Relaxed structures from a DFT study of an O vacancy in amorphous Ga-Zn oxide (Ga:Zn = 1:5)

They can include metastable forms and reference structures, such as a clean host or a free molecule. Learned potentials proposed many of the starting structures, and made any amorphous part.

A periodic cell (Ga12O77Zn60, charge +2), relaxed in HSE06:
149
Lattice="12.244 0 0 0 12.244 0 0 0 12.244" pbc="T T T"
Zn 10.909 1.767 0.005
Ga 0.875 3.374 0.056
O 7.476 10.344 0.086
Zn 8.915 11.696 0.091
Zn 6.192 5.433 0.222
O 2.511 9.738 0.17
O 4.851 12.015 0.257
Ga 3.594 8.24 0.436
Zn 5.6 10.213 0.424
Zn 7.439 2.263 0.543
O 10.156 9.97 0.538
O 0.759 5.122 0.582
Zn 2.688 5.465 0.707
Ga 8.605 9.041 0.719
O 9.389 2.521 0.99
O 4.466 4.861 1.016
O 0.38 2.095 1.252
Zn 11.438 6.139 1.308
O 9.668 5.454 1.527
O 4.952 8.883 1.709
O 3.356 1.604 1.752
Zn 4.572 3.174 1.842
O 2.958 7.084 1.924
O 0.214 9.933 1.881
Zn 2.056 10.373 1.915
Zn 5.075 0.527 2.062
O 6.255 2.163 2.114
O 6.513 6.23 2.062
O 9.315 12.081 2.128
Zn 10.692 10.708 2.313
Ga 1.686 1.897 2.523
O 8.105 9.138 2.54
Ga 9.509 1.638 2.594
Zn 4.617 5.998 2.668
Zn 6.507 8.044 2.658
Zn 8.26 5.606 2.801
Zn 7.821 11.123 3.024
O 12.112 6.769 3.051
O 5.886 11.379 3.065
Zn 12.083 8.704 3.34
Zn 4.762 9.806 3.42
O 1.189 0.475 3.536
Zn 1.832 6.839 3.525
O 2.989 10.489 3.568
O 10.879 2.138 3.679
O 1.878 3.444 3.655
O 4.917 3.737 3.737
O 8.209 1.762 3.919
Ga 6.626 2.871 3.97
O 10.559 9.682 4.032
Zn 8.97 8.582 4.241
O 7.736 4.342 4.311
O 3.475 6.025 4.375
Zn 10.722 6.314 4.355
O 8.797 6.71 4.369
Zn 0.099 3.418 4.471
O 5.86 8.535 4.513
Zn 11.905 0.778 4.644
Ga 3.345 4.173 4.581
Zn 2.671 12.237 4.609
O 4.33 0.899 4.776
Zn 9.424 3.319 4.806
O 1.098 8.302 4.84
O 10.899 4.531 4.976
O 7.806 11.34 5.012
Zn 5.908 11.986 4.96
Zn 2.376 9.671 5.219
Zn 8.912 0.587 5.509
Zn 4.68 7.322 5.573
Zn 7.574 5.732 5.722
O 6.366 2.346 5.93
Zn 6.911 9.632 5.894
O 10.76 12.117 5.867
O 0.28 2.146 6.047
Zn 10.147 10.3 5.961
Ga 4.589 1.938 6.254
O 3.604 3.518 6.323
O 11.116 6.951 6.296
O 8.703 9.004 6.276
O 2.027 11.327 6.292
Ga 0.185 8.191 6.427
O 3.551 8.687 6.366
O 9.228 2.284 6.484
O 1.19 4.95 6.634
O 5.543 10.836 6.582
O 5.789 6.112 6.652
Zn 11.495 5.005 6.778
Zn 1.637 3.098 7.028
O 11.72 9.767 7.102
Zn 0.226 11.652 7.062
Zn 9.529 7.524 7.302
Zn 3.694 11.113 7.325
Zn 11.016 2 7.378
Ga 7.603 2.436 7.37
Zn 4.494 4.972 7.538
O 8.367 6.019 7.533
O 4.384 0.789 7.668
Ga 2.913 8.38 8.035
Zn 6.197 11.997 7.982
O 1.083 7.912 8.054
O 7.692 0.835 8.204
O 10.763 3.872 8.155
Zn 1.624 5.954 8.154
Zn 6.718 6.633 8.428
O 3.492 6.686 8.412
O 11.864 0.534 8.531
O 7.316 3.677 8.649
O 2.065 2.49 8.775
Zn 8.996 4.638 8.819
Zn 11.764 8.995 9.007
O 3.306 9.916 8.973
O 10.073 8.06 9.146
O 6.808 8.516 9.067
Zn 8.503 9.38 9.13
O 9.402 10.951 9.212
Zn 3.599 1.377 9.301
O 4.362 4.341 9.339
Zn 5.17 9.598 9.673
O 5.822 11.364 9.738
Zn 8.626 0.373 9.815
Zn 0.815 1.379 9.799
O 1.039 5.225 9.838
Zn 11.556 4.286 9.865
Zn 11.125 11.488 9.907
Zn 2.593 3.918 9.987
Zn 6.047 3.592 10.161
Zn 4.212 6.227 10.195
O 6.116 6.092 10.447
O 0.222 10.112 10.432
O 9.878 5.104 10.549
O 2.339 0.341 10.588
O 4.946 1.891 10.649
Zn 2.177 10.635 10.677
O 12.04 2.723 10.931
Zn 9.999 7.056 10.852
Zn 6.751 7.843 11.022
Ga 5.865 0.34 11.065
O 10.23 0.36 11.206
Zn 0.966 6.555 11.239
O 5.021 8.698 11.392
O 7.571 0.829 11.477
O 2.903 6.867 11.482
O 2.609 3.254 11.796
O 7.205 3.93 11.834
O 11.66 7.423 11.92
O 8.415 7.589 11.902
Zn 3.322 1.362 11.993
Zn 9.067 4.506 12.235
Zn 11.947 9.356 12.233

A periodic cell (Ga12O77Zn60, charge +2), relaxed in r2SCAN:
149
Lattice="12.244 0 0 0 12.244 0 0 0 12.244" pbc="T T T"
Zn 9.073 4.492 0.01
O 7.473 10.27 0.007
Ga 0.845 3.332 0.053
Zn 8.869 11.671 0.066
Zn 6.205 5.429 0.237
O 2.549 9.731 0.157
O 4.857 11.989 0.242
Ga 3.603 8.211 0.439
Zn 5.605 10.188 0.436
Zn 7.412 2.242 0.529
O 10.146 9.982 0.484
O 0.739 5.091 0.567
Zn 2.664 5.443 0.713
Ga 8.618 9.014 0.746
O 9.394 2.508 0.925
O 4.459 4.865 0.997
O 0.341 2.036 1.229
Zn 11.444 6.127 1.314
O 9.678 5.434 1.554
O 4.983 8.841 1.716
O 3.328 1.575 1.75
Zn 4.527 3.168 1.813
O 0.236 9.944 1.818
O 2.942 7.071 1.924
Zn 2.076 10.361 1.898
Zn 5.057 0.516 2.054
O 6.223 2.169 2.088
O 6.515 6.227 2.07
O 9.288 12.092 2.07
Zn 10.694 10.723 2.274
Ga 1.639 1.857 2.52
Ga 9.526 1.646 2.551
O 8.146 9.151 2.57
Zn 4.617 6 2.672
Zn 6.57 8.034 2.708
Zn 8.28 5.671 2.822
O 12.111 6.777 3.046
Zn 7.837 11.114 3.025
O 5.89 11.361 3.029
Zn 12.079 8.727 3.303
Zn 4.77 9.783 3.411
Zn 1.815 6.848 3.536
O 1.144 0.437 3.554
O 1.851 3.42 3.638
O 3.004 10.493 3.551
O 10.878 2.084 3.69
O 4.89 3.762 3.705
O 8.207 1.815 3.868
Ga 6.607 2.912 3.942
O 10.639 9.78 3.976
O 7.718 4.4 4.303
Zn 10.696 6.362 4.343
O 3.455 6.033 4.381
O 8.777 6.838 4.395
Zn 9.12 8.744 4.388
Zn 0.072 3.387 4.465
O 5.859 8.528 4.532
Ga 3.309 4.173 4.569
Zn 2.665 12.24 4.588
Zn 11.85 0.682 4.674
O 4.324 0.901 4.747
Zn 9.398 3.356 4.775
O 1.079 8.324 4.84
O 10.883 4.553 4.931
Zn 5.879 11.972 4.933
O 7.767 11.363 5.006
Zn 2.398 9.656 5.196
Zn 8.889 0.614 5.429
Zn 4.67 7.303 5.575
Zn 7.575 5.788 5.72
O 6.35 2.376 5.901
Zn 6.898 9.612 5.89
O 0.275 2.11 6.027
O 10.684 12.173 6.01
Ga 4.577 1.941 6.235
O 3.585 3.52 6.315
O 11.092 6.977 6.296
O 2.051 11.319 6.277
O 9.199 2.316 6.441
Ga 0.123 8.275 6.408
O 3.556 8.679 6.365
O 8.694 9.088 6.416
O 1.163 4.924 6.588
O 5.525 10.823 6.568
O 5.791 6.113 6.662
Zn 11.467 5.013 6.751
Zn 9.886 10.6 6.863
Zn 1.616 3.077 7.014
Zn 0.293 11.664 7.046
O 11.72 9.818 7.21
Zn 10.985 1.957 7.323
Ga 7.587 2.457 7.341
Zn 9.523 7.53 7.336
Zn 3.698 11.097 7.331
Zn 4.492 4.965 7.533
O 8.369 6.022 7.545
O 4.391 0.79 7.658
Zn 6.195 11.991 7.947
O 1.068 7.892 8.024
Ga 2.904 8.361 8.031
O 10.753 3.856 8.125
Zn 1.603 5.932 8.103
O 7.691 0.836 8.169
O 3.474 6.658 8.408
O 11.884 0.523 8.516
Zn 6.713 6.601 8.462
O 7.307 3.678 8.649
O 2.064 2.489 8.763
Zn 8.996 4.622 8.816
O 9.453 10.942 8.863
O 3.305 9.903 8.977
O 6.814 8.497 9.111
Zn 11.83 8.909 9.057
Zn 8.489 9.364 9.141
O 10.075 8.072 9.194
Zn 3.616 1.406 9.289
O 4.36 4.314 9.331
Zn 8.657 0.384 9.739
Zn 5.171 9.58 9.683
O 5.868 11.337 9.711
Zn 0.833 1.357 9.786
Zn 11.558 4.267 9.832
O 1.03 5.216 9.81
Zn 11.161 11.438 9.825
Zn 2.583 3.925 9.982
Zn 6.045 3.6 10.169
Zn 4.205 6.209 10.197
O 6.116 6.069 10.434
O 0.237 10.103 10.438
O 2.358 0.327 10.568
O 9.882 5.075 10.552
O 4.955 1.883 10.65
Zn 2.207 10.622 10.677
O 12.022 2.686 10.899
Zn 9.992 7.025 10.875
Ga 5.868 0.318 11.045
O 10.169 0.285 11.073
Zn 6.759 7.819 11.067
Zn 0.956 6.538 11.223
O 5.019 8.663 11.389
O 7.582 0.81 11.45
O 2.89 6.844 11.475
O 2.587 3.227 11.784
O 7.208 3.923 11.833
O 11.66 7.409 11.92
Zn 3.317 1.343 11.988
O 8.42 7.531 11.95
Zn 10.842 1.72 12.133
Zn 11.954 9.347 12.227

A periodic cell (Ga12O77Zn60, charge +2), relaxed in HSE06:
149
Lattice="12.244 0 0 0 12.244 0 0 0 12.244" pbc="T T T"
Zn 9.07 4.493 0.004
O 7.471 10.277 0.011
Ga 0.849 3.334 0.056
Zn 8.868 11.676 0.077
Zn 6.193 5.42 0.245
O 2.555 9.737 0.156
O 4.864 11.995 0.244
Ga 3.599 8.218 0.435
Zn 5.6 10.188 0.427
Zn 7.421 2.248 0.522
O 10.139 9.982 0.484
O 0.742 5.087 0.575
Zn 2.67 5.448 0.713
Ga 8.611 9.024 0.741
O 9.399 2.496 0.928
O 4.456 4.857 1.018
O 0.357 2.041 1.232
Zn 11.44 6.122 1.32
O 9.671 5.43 1.552
O 3.335 1.579 1.747
O 4.979 8.841 1.708
Zn 4.54 3.164 1.84
O 0.231 9.935 1.814
O 2.941 7.079 1.922
Zn 2.063 10.365 1.893
Zn 5.074 0.522 2.047
O 6.239 2.17 2.092
O 6.51 6.236 2.075
O 9.289 12.091 2.077
Zn 10.686 10.706 2.273
Ga 1.653 1.861 2.517
Ga 9.524 1.641 2.551
O 8.144 9.152 2.562
Zn 4.608 6.021 2.659
Zn 6.566 8.045 2.706
Zn 8.273 5.673 2.824
O 12.109 6.776 3.049
Zn 7.832 11.111 3.03
O 5.887 11.366 3.037
Zn 12.08 8.724 3.303
Zn 4.766 9.79 3.395
Zn 1.814 6.842 3.535
O 2.995 10.481 3.548
O 1.152 0.452 3.552
O 1.863 3.422 3.637
O 10.874 2.087 3.683
O 4.902 3.736 3.727
O 8.213 1.811 3.868
Ga 6.62 2.907 3.949
O 10.632 9.761 3.967
O 7.726 4.391 4.311
O 3.461 6.023 4.372
Zn 10.7 6.349 4.351
O 8.784 6.831 4.394
Zn 9.111 8.737 4.388
Zn 0.079 3.384 4.458
O 5.855 8.535 4.527
Ga 3.323 4.168 4.565
Zn 2.664 12.227 4.585
Zn 11.856 0.703 4.671
O 4.318 0.895 4.757
Zn 9.407 3.346 4.78
O 1.074 8.321 4.843
O 10.893 4.545 4.934
Zn 5.883 11.977 4.935
O 7.772 11.361 5.007
Zn 2.389 9.653 5.194
Zn 8.903 0.61 5.422
Zn 4.672 7.31 5.573
Zn 7.574 5.783 5.723
O 6.356 2.356 5.903
Zn 6.892 9.623 5.889
O 0.28 2.119 6.027
O 10.697 12.161 5.999
Ga 4.581 1.94 6.23
O 3.593 3.518 6.309
O 11.097 6.971 6.301
O 2.046 11.313 6.274
O 9.202 2.307 6.444
Ga 0.121 8.267 6.406
O 3.551 8.68 6.36
O 8.688 9.084 6.415
O 1.171 4.93 6.613
O 5.527 10.835 6.569
Zn 11.48 5 6.748
O 5.785 6.118 6.666
Zn 9.888 10.592 6.862
Zn 1.624 3.083 7.014
Zn 0.284 11.653 7.047
O 11.719 9.806 7.205
Zn 10.992 1.957 7.321
Ga 7.592 2.442 7.34
Zn 9.525 7.523 7.328
Zn 3.696 11.098 7.321
Zn 4.481 4.968 7.531
O 8.363 6.024 7.547
O 4.385 0.795 7.653
O 1.071 7.902 8.017
Ga 2.902 8.368 8.022
Zn 6.178 12.004 7.959
O 10.755 3.853 8.127
Zn 1.601 5.948 8.123
O 7.692 0.828 8.166
O 3.472 6.673 8.409
O 11.892 0.522 8.518
Zn 6.711 6.619 8.453
O 7.315 3.66 8.644
O 2.07 2.492 8.762
Zn 8.998 4.618 8.809
O 9.451 10.94 8.861
Zn 11.827 8.911 9.049
O 3.306 9.901 8.967
O 6.814 8.506 9.107
Zn 8.503 9.353 9.146
O 10.075 8.067 9.19
Zn 3.612 1.396 9.288
O 4.356 4.333 9.335
Zn 8.646 0.376 9.743
Zn 5.169 9.588 9.683
O 5.856 11.347 9.718
Zn 0.838 1.368 9.781
Zn 11.552 4.262 9.836
O 1.023 5.217 9.817
Zn 11.15 11.448 9.823
Zn 2.582 3.923 9.983
Zn 6.045 3.604 10.159
Zn 4.206 6.223 10.193
O 6.112 6.078 10.444
O 0.224 10.104 10.434
O 9.879 5.076 10.549
O 2.354 0.33 10.57
O 4.952 1.882 10.646
Zn 2.193 10.626 10.677
O 12.027 2.689 10.909
Zn 9.99 7.024 10.878
Ga 5.865 0.324 11.048
O 10.163 0.286 11.077
Zn 6.755 7.826 11.055
Zn 0.957 6.523 11.239
O 7.576 0.809 11.45
O 5.013 8.668 11.386
O 2.892 6.844 11.483
O 2.585 3.235 11.786
O 7.204 3.927 11.835
O 11.659 7.404 11.92
O 8.417 7.55 11.942
Zn 3.318 1.351 11.985
Zn 10.848 1.716 12.132
Zn 11.941 9.342 12.223

A periodic cell (Ga12O77Zn60, charge +2), relaxed in r2SCAN:
149
Lattice="12.244 0 0 0 12.244 0 0 0 12.244" pbc="T T T"
Zn 7.677 2.357 0.142
Ga 1.019 3.587 0.228
Ga 3.895 8.229 0.274
Zn 5.795 10.135 0.319
O 10.259 10.096 0.264
O 4.943 11.872 0.283
O 9.654 2.673 0.563
O 0.975 5.374 0.623
O 7.634 10.553 0.641
O 0.049 0.374 0.672
Ga 8.832 9.107 0.876
Zn 5.921 4.762 1.042
Zn 2.857 5.715 1.112
Zn 11.596 6.348 1.279
O 9.855 5.551 1.548
O 5.287 8.681 1.576
Zn 11.195 11.308 1.572
O 3.019 1.305 1.745
Zn 2.173 9.68 1.743
O 0.271 9.858 1.714
O 0.465 2.828 1.796
O 4.203 4.587 1.817
O 2.729 7.62 1.819
O 9.466 0 1.943
Ga 1.131 1.095 1.951
Zn 4.214 12.043 2.131
Ga 9.478 1.849 2.214
O 7.558 1.958 2.223
Zn 7.552 11.835 2.231
O 6.579 5.898 2.536
O 8.454 8.649 2.596
Zn 6.715 7.814 2.725
Zn 3.6 2.886 2.857
Zn 8.53 5.595 2.888
O 12.221 6.904 3.047
O 5.893 11.429 3.035
O 3.263 10.514 3.125
Zn 12.016 8.902 3.249
Zn 4.987 9.628 3.33
Zn 0.146 3.582 3.532
Zn 1.955 7.164 3.524
O 0.845 0.402 3.613
Zn 5.009 5.269 3.555
O 10.508 2.209 3.653
Ga 6.927 2.674 3.854
O 2.081 3.601 3.919
O 5.22 3.338 4
O 8.03 4.108 4.291
Zn 10.893 6.401 4.355
Zn 9.112 8.604 4.421
O 3.495 6.17 4.519
O 8.942 6.618 4.544
O 6.003 8.492 4.533
Zn 11.519 0.817 4.626
O 1.296 8.627 4.688
O 10.909 9.247 4.731
O 4.06 1.064 4.756
O 11.341 4.537 4.809
Zn 5.672 12.093 4.826
O 7.106 1.192 4.948
Zn 2.553 10.066 4.916
Zn 2.156 0.829 4.984
Zn 9.742 3.483 4.96
Ga 2.636 4.693 5.256
Zn 4.681 7.434 5.636
Zn 7.646 5.569 5.669
O 10.351 0.026 5.885
Zn 8.663 0.816 5.966
Ga 4.778 2.221 6.031
O 0.538 1.72 6.14
Ga 0.016 8.616 6.056
O 3.693 9.007 6.198
O 2.146 11.487 6.205
O 11.313 6.993 6.287
Zn 6.7 9.339 6.284
O 3.579 3.595 6.433
O 8.676 9.11 6.351
O 5.74 11.01 6.421
O 5.883 6.121 6.473
O 1.426 4.978 6.638
O 9.327 2.646 6.654
Zn 11.724 5.097 6.669
Zn 10.021 10.555 6.669
O 6.191 3.226 6.765
Zn 1.684 2.959 7.109
Zn 9.635 7.444 7.147
Zn 0.475 11.924 7.099
O 11.873 10.096 7.176
Zn 3.828 11.276 7.159
O 4.495 0.952 7.523
Zn 11.11 2.104 7.476
Zn 4.961 4.669 7.478
O 8.484 5.928 7.481
Ga 7.699 2.717 7.642
O 1.142 8.06 7.754
Ga 2.924 8.634 7.822
O 7.817 0.878 7.883
Zn 6.171 12.181 7.934
O 11.131 4.016 8.145
Zn 1.795 6.183 8.116
Zn 6.805 6.796 8.14
O 3.606 6.99 8.31
O 6.734 8.765 8.337
O 11.961 0.685 8.587
O 9.482 10.97 8.702
Zn 9.311 4.767 8.836
Zn 8.533 9.356 8.751
O 3.444 10.102 8.842
O 2.16 2.618 8.884
Zn 11.954 8.949 8.853
O 10.146 8.123 9
Zn 3.739 1.485 9.21
O 7.885 3.512 9.25
O 4.552 4.451 9.357
Zn 5.304 9.633 9.459
Zn 8.636 0.366 9.55
O 6.09 11.384 9.685
Zn 11.185 11.432 9.675
O 1.291 5.404 9.806
Zn 0.953 1.451 9.909
Zn 11.838 4.425 9.917
O 6.378 6.241 9.953
Zn 4.399 6.389 9.97
Zn 2.792 4.037 10.073
Zn 6.324 4.166 10.203
O 0.324 10.157 10.27
O 2.483 0.396 10.529
O 10.123 5.248 10.573
Zn 2.313 10.714 10.556
O 4.948 1.875 10.705
O 10.152 0.368 10.807
Zn 10.178 7.215 10.761
Ga 5.844 0.326 11.064
O 0.015 2.87 11.051
Zn 6.931 7.604 11.109
O 5.346 8.716 11.198
O 7.606 0.787 11.349
Zn 1.292 6.649 11.301
O 3.327 6.69 11.579
O 11.855 7.485 11.808
O 8.611 7.828 11.816
Zn 11.074 1.609 11.945
O 2.709 3.331 11.868
Zn 3.397 1.495 11.965
O 7.171 4.184 12.049
Zn 12.067 9.405 12.024
O 2.733 9.63 12.119
Zn 9.024 11.718 12.095
Zn 9.303 4.618 12.226

A periodic cell (Ga12O77Zn60, charge +2), relaxed in HSE06:
149
Lattice="12.244 0 0 0 12.244 0 0 0 12.244" pbc="T T T"
Zn 7.672 2.355 0.164
Ga 1.017 3.583 0.224
Ga 3.891 8.235 0.271
Zn 5.79 10.134 0.321
O 10.253 10.1 0.277
O 4.948 11.873 0.293
O 9.648 2.67 0.575
O 0.975 5.367 0.61
O 7.629 10.553 0.638
O 0.042 0.392 0.692
Ga 8.823 9.114 0.871
Zn 5.934 4.772 1.046
Zn 2.856 5.728 1.09
Zn 11.597 6.338 1.274
O 9.85 5.552 1.538
O 5.28 8.682 1.574
Zn 11.199 11.312 1.569
Zn 2.171 9.678 1.738
O 0.269 9.857 1.715
O 3.015 1.304 1.753
O 0.477 2.84 1.799
O 4.201 4.601 1.79
O 2.731 7.621 1.815
O 9.456 0.002 1.947
Ga 1.13 1.109 1.96
Zn 4.212 12.039 2.135
Ga 9.463 1.846 2.221
O 7.558 1.982 2.23
Zn 7.551 11.813 2.237
O 6.582 5.908 2.529
O 8.444 8.668 2.59
Zn 6.71 7.822 2.73
Zn 3.597 2.911 2.83
Zn 8.53 5.596 2.887
O 12.23 6.888 3.043
O 5.892 11.429 3.045
O 3.259 10.511 3.127
Zn 12.031 8.878 3.24
Zn 4.988 9.634 3.322
Zn 0.156 3.595 3.533
Zn 5.004 5.266 3.531
Zn 1.963 7.16 3.523
O 0.845 0.417 3.616
O 10.498 2.207 3.65
Ga 6.918 2.683 3.865
O 2.087 3.61 3.92
O 5.219 3.344 3.953
O 8.022 4.116 4.301
Zn 10.903 6.407 4.364
Zn 9.111 8.611 4.414
O 3.498 6.16 4.521
O 8.95 6.626 4.532
O 5.995 8.493 4.536
Zn 11.519 0.834 4.629
O 1.3 8.616 4.69
O 10.917 9.216 4.715
O 4.069 1.062 4.798
O 11.334 4.537 4.804
Zn 5.692 12.114 4.829
O 7.135 1.193 4.931
Zn 2.545 10.06 4.916
Zn 2.156 0.822 4.986
Zn 9.735 3.481 4.951
Ga 2.65 4.683 5.257
Zn 4.679 7.43 5.634
Zn 7.656 5.59 5.668
O 10.357 0.016 5.877
Zn 8.676 0.82 5.972
Ga 0.013 8.612 6.045
O 0.538 1.728 6.149
Ga 4.75 2.188 6.095
O 3.694 9.011 6.201
O 2.143 11.483 6.203
O 11.324 6.99 6.293
O 8.68 9.119 6.347
Zn 6.707 9.347 6.284
O 3.576 3.589 6.44
O 5.749 11.017 6.421
O 5.888 6.121 6.48
O 1.438 4.98 6.631
O 9.326 2.647 6.654
Zn 11.736 5.089 6.655
Zn 10.024 10.56 6.687
O 6.176 3.193 6.768
Zn 1.681 2.973 7.122
Zn 9.645 7.452 7.141
Zn 3.832 11.255 7.145
Zn 0.471 11.918 7.096
O 11.874 10.084 7.165
Zn 11.115 2.1 7.473
Zn 4.969 4.66 7.474
O 8.494 5.94 7.476
O 4.486 0.923 7.556
Ga 7.695 2.708 7.631
O 1.148 8.063 7.753
Ga 2.923 8.634 7.818
O 7.818 0.879 7.885
Zn 6.178 12.173 7.944
O 11.143 4.012 8.137
Zn 1.8 6.188 8.113
Zn 6.816 6.804 8.138
O 3.605 6.996 8.303
O 6.744 8.771 8.338
O 11.964 0.678 8.588
O 9.478 10.974 8.706
Zn 9.322 4.76 8.82
Zn 11.957 8.948 8.843
Zn 8.545 9.353 8.759
O 3.446 10.093 8.839
O 2.165 2.608 8.888
O 10.148 8.125 8.998
Zn 3.717 1.447 9.236
O 7.881 3.524 9.22
O 4.559 4.462 9.359
Zn 5.309 9.639 9.462
Zn 8.626 0.364 9.561
O 6.098 11.386 9.699
Zn 11.176 11.441 9.68
O 1.295 5.398 9.798
Zn 0.949 1.457 9.909
Zn 11.838 4.421 9.913
O 6.379 6.252 9.949
Zn 4.4 6.396 9.959
Zn 2.802 4.025 10.074
Zn 6.343 4.19 10.195
O 0.308 10.152 10.27
O 2.462 0.385 10.542
O 10.122 5.245 10.564
Zn 2.296 10.704 10.554
O 4.932 1.853 10.716
O 10.146 0.371 10.814
Zn 10.171 7.21 10.76
Ga 5.844 0.324 11.075
O 0.01 2.871 11.055
Zn 6.923 7.609 11.11
O 5.344 8.719 11.2
Zn 1.287 6.636 11.293
O 7.599 0.79 11.357
O 3.327 6.703 11.57
O 11.854 7.481 11.801
O 8.605 7.847 11.808
O 2.699 3.317 11.867
Zn 3.391 1.484 11.973
Zn 11.066 1.615 11.952
O 7.168 4.178 12.043
Zn 12.048 9.396 12.027
O 2.744 9.638 12.123
Zn 9.023 11.729 12.111
Zn 9.303 4.611 12.22

A periodic cell (Ga12O77Zn60), relaxed in r2SCAN:
149
Lattice="12.244 0 0 0 12.244 0 0 0 12.244" pbc="T T T"
O 2.621 9.744 0.05
Ga 1.004 3.545 0.235
O 10.264 9.969 0.243
O 5.006 12.097 0.206
Ga 3.796 8.329 0.334
Zn 7.677 2.387 0.399
Zn 5.766 10.297 0.396
O 0.911 5.326 0.642
Ga 8.761 9.012 0.687
O 0.044 0.293 0.765
O 9.518 2.396 0.988
Zn 5.844 4.381 1.158
Zn 2.754 5.818 1.165
Zn 11.496 6.25 1.299
O 9.702 5.57 1.482
O 5.174 8.861 1.606
Zn 11.194 11.164 1.618
O 3.14 1.36 1.786
O 0.555 2.778 1.816
O 4.067 4.646 1.815
Ga 1.239 1.054 1.928
O 2.698 7.672 1.907
O 0.218 9.705 1.884
Zn 5.21 0.764 1.959
O 6.313 2.473 1.959
Zn 2.121 9.778 1.953
O 9.408 11.944 2.034
O 6.476 5.964 2.458
O 8.205 9.035 2.49
Ga 9.497 1.499 2.56
Zn 6.591 7.888 2.676
Zn 3.472 3.02 2.829
Zn 8.417 5.627 2.866
O 6.004 11.483 2.887
O 12.173 6.793 3.045
Zn 7.94 11.012 2.99
Zn 4.894 9.882 3.277
Zn 11.646 8.794 3.39
Zn 4.903 5.4 3.492
Zn 1.821 7.135 3.538
O 3.091 10.465 3.48
O 1.036 0.304 3.57
Zn 0.091 3.518 3.575
O 10.812 2.096 3.7
O 8.153 1.59 3.831
Ga 6.751 2.852 3.903
O 2 3.678 3.978
O 4.997 3.519 4.148
O 7.932 4.276 4.315
Zn 9.389 8.699 4.252
Zn 2.712 0.051 4.398
Zn 10.799 6.41 4.378
O 8.841 6.791 4.426
O 5.942 8.628 4.458
O 4.373 0.929 4.635
O 3.426 6.241 4.562
Zn 11.896 0.86 4.745
Zn 9.625 3.354 4.792
O 11.17 4.539 4.783
O 1.008 8.519 4.776
Zn 5.95 12.02 4.842
O 7.824 11.327 4.947
Zn 2.4 9.782 5.16
Ga 2.638 4.723 5.294
Zn 8.915 0.605 5.469
Zn 4.77 7.511 5.573
Zn 7.651 5.756 5.654
Zn 7.02 9.68 5.826
O 6.51 2.295 5.922
Ga 4.657 2.204 5.955
O 10.695 12.156 5.957
O 2.122 11.446 6.205
O 0.391 1.874 6.265
O 11.267 6.908 6.346
O 3.559 8.786 6.326
O 8.84 9.098 6.287
Ga 0.185 8.331 6.394
O 9.337 2.373 6.457
O 3.634 3.663 6.523
O 5.591 10.897 6.499
Zn 11.629 4.913 6.644
O 5.859 6.179 6.552
O 1.37 4.97 6.656
Zn 9.995 10.604 6.865
Zn 0.4 11.901 7.03
Zn 1.703 2.909 7.095
Zn 9.627 7.547 7.222
O 11.859 9.913 7.17
Zn 3.762 11.264 7.229
Ga 7.697 2.47 7.344
O 8.478 6.033 7.444
O 4.429 0.992 7.486
Zn 11.048 1.989 7.454
Zn 4.632 5.084 7.608
Zn 6.172 12.177 7.837
O 7.839 0.782 8.03
O 1.161 7.952 8.002
Ga 2.985 8.488 8.016
O 10.939 3.924 8.156
Zn 1.701 6.033 8.23
Zn 6.839 6.778 8.262
O 3.565 6.789 8.438
O 11.97 0.587 8.642
O 7.482 3.633 8.709
Zn 9.11 4.695 8.744
O 9.597 10.972 8.828
O 2.099 2.581 8.889
O 3.41 10.033 8.924
O 6.916 8.646 8.992
Zn 11.932 9.03 8.993
O 10.182 8.152 9.067
Zn 8.593 9.442 9.091
Zn 3.728 1.515 9.198
O 4.404 4.431 9.388
Zn 8.732 0.427 9.648
Zn 5.302 9.719 9.596
O 5.908 11.51 9.622
Zn 0.916 1.433 9.949
O 1.098 5.276 9.871
Zn 11.252 11.474 9.901
Zn 11.606 4.296 9.965
O 6.325 6.132 10.025
Zn 2.674 3.994 10.091
Zn 6.154 3.887 10.171
Zn 4.407 6.311 10.205
O 0.358 10.143 10.411
O 2.517 0.411 10.539
O 9.896 5.206 10.485
O 5.023 2.031 10.604
Zn 10.185 7.148 10.718
Zn 2.313 10.739 10.657
Zn 6.859 7.76 10.943
O 10.152 0.362 10.98
Ga 5.929 0.474 10.971
O 12.151 2.799 11.13
Zn 1.199 6.578 11.308
O 5.173 8.722 11.262
O 7.647 0.903 11.389
O 3.172 6.772 11.621
O 2.671 3.239 11.848
O 11.788 7.414 11.823
O 8.529 7.491 11.867
Zn 3.454 1.435 11.993
O 7.097 4.154 11.965
Zn 8.738 5.24 12.107
Zn 10.991 1.614 12.212
Zn 12.12 9.305 12.166
O 7.609 10.252 12.157
Zn 8.901 11.713 12.225
